Relaxed crystal structures

Ba4PbBr10 (Immm), relaxed in r2SCAN+rVV10:
{"group": "Immm", "cell": {"a": 5.378, "b": 7.601, "c": 26.768}, "sites": [["Ba", "4i", 0, 0, 0.1985], ["Ba", "4i", 0, 0, 0.4024], ["Pb", "2a", 0, 0, 0], ["Br", "4h", 0, 0.2639, 0.5], ["Br", "8l", 0, 0.2456, 0.096], ["Br", "8l", 0, 0.2483, 0.3008]]}

BaBr2 (Pnma), relaxed in r2SCAN+rVV10:
{"group": "Pnma", "cell": {"a": 8.228, "b": 4.938, "c": 9.918}, "sites": [["Ba", "4c", 0.2486, 0.25, 0.1197], ["Br", "4c", 0.144, 0.25, 0.4311], ["Br", "4c", 0.0293, 0.25, 0.8293]]}

RaBaBr4 (P21/m), relaxed in r2SCAN+rVV10:
{"group": "P2_1/m", "cell": {"a": 8.312, "b": 4.995, "c": 10.043, "beta": 89.52}, "sites": [["Ba", "2e", 0.2485, 0.25, 0.1176], ["Ra", "2e", 0.7479, 0.25, 0.3779], ["Br", "2e", 0.1458, 0.25, 0.4265], ["Br", "2e", 0.642, 0.25, 0.0637], ["Br", "2e", 0.0294, 0.25, 0.8323], ["Br", "2e", 0.5315, 0.25, 0.6756]]}

RaBaBr4 (P4/mmm), relaxed in r2SCAN+rVV10:
{"group": "P4/mmm", "cell": {"a": 5.48, "c": 7.763}, "sites": [["Ba", "1a", 0, 0, 0], ["Ra", "1d", 0.5, 0.5, 0.5], ["Br", "4i", 0, 0.5, 0.2446]]}

Ra2BaBr6 (P-62m), relaxed in r2SCAN+rVV10:
{"group": "P-62m", "cell": {"a": 8.639, "c": 4.854}, "sites": [["Ba", "1b", 0, 0, 0.5], ["Ra", "2c", "1/3", "2/3", 0], ["Br", "3f", 0.252, 0, 0], ["Br", "3g", 0.5923, 0, 0.5]]}

Ra2Ba3Br10 (Immm), relaxed in r2SCAN+rVV10:
{"group": "Immm", "cell": {"a": 5.47, "b": 7.743, "c": 27.332}, "sites": [["Ba", "4i", 0, 0, 0.2005], ["Ra", "4i", 0, 0, 0.3993], ["Ba", "2a", 0, 0, 0], ["Br", "4h", 0, 0.2548, 0.5], ["Br", "8l", 0, 0.2443, 0.1004], ["Br", "8l", 0, 0.2535, 0.2985]]}

BaPbBr4 (P4/mmm), relaxed in r2SCAN+rVV10:
{"group": "P4/mmm", "cell": {"a": 5.284, "c": 7.517}, "sites": [["Ba", "1a", 0, 0, 0], ["Pb", "1d", 0.5, 0.5, 0.5], ["Br", "4i", 0, 0.5, 0.2606]]}

Ba3PbBr8 (Pm-3m), relaxed in r2SCAN+rVV10:
{"group": "Pm-3m", "cell": {"a": 7.575}, "sites": [["Pb", "1a", 0, 0, 0], ["Ba", "3c", 0, 0.5, 0.5], ["Br", "8g", 0.2446, 0.2446, 0.2446]]}

RaBaBr4 (I41/amd), relaxed in r2SCAN+rVV10:
{"group": "I4_1/amd", "origin": 1, "cell": {"a": 7.757, "c": 15.498}, "sites": [["Ba", "4a", 0, 0, 0], ["Ra", "4b", 0, 0, 0.5], ["Br", "16f", 0.2442, 0.25, 0.125]]}

Ra2Ba3Br10 (Amm2), relaxed in r2SCAN+rVV10:
{"group": "Amm2", "cell": {"a": 4.867, "b": 24.762, "c": 8.59}, "sites": [["Ba", "2a", 0, 0, 0], ["Ba", "4e", 0.5, 0.0975, 0.505], ["Ra", "4d", 0, 0.2017, 0.0088], ["Br", "2a", 0, 0, 0.3891], ["Br", "2b", 0.5, 0, 0.751], ["Br", "4e", 0.5, 0.0953, 0.1104], ["Br", "4d", 0, 0.1051, 0.7589], ["Br", "4d", 0, 0.1719, 0.3801], ["Br", "4e", 0.5, 0.2248, 0.7095]]}

Ra2Ba3Br10 (Amm2), relaxed in r2SCAN+rVV10:
{"group": "Amm2", "cell": {"a": 4.929, "b": 24.566, "c": 8.604}, "sites": [["Ba", "2a", 0, 0, 0], ["Ra", "4e", 0.5, 0.0997, 0.5038], ["Ba", "4d", 0, 0.2026, 0.0093], ["Br", "2a", 0, 0, 0.3872], ["Br", "2b", 0.5, 0, 0.7574], ["Br", "4e", 0.5, 0.0978, 0.1052], ["Br", "4d", 0, 0.1078, 0.7651], ["Br", "4d", 0, 0.1756, 0.3724], ["Br", "4e", 0.5, 0.2271, 0.7007]]}
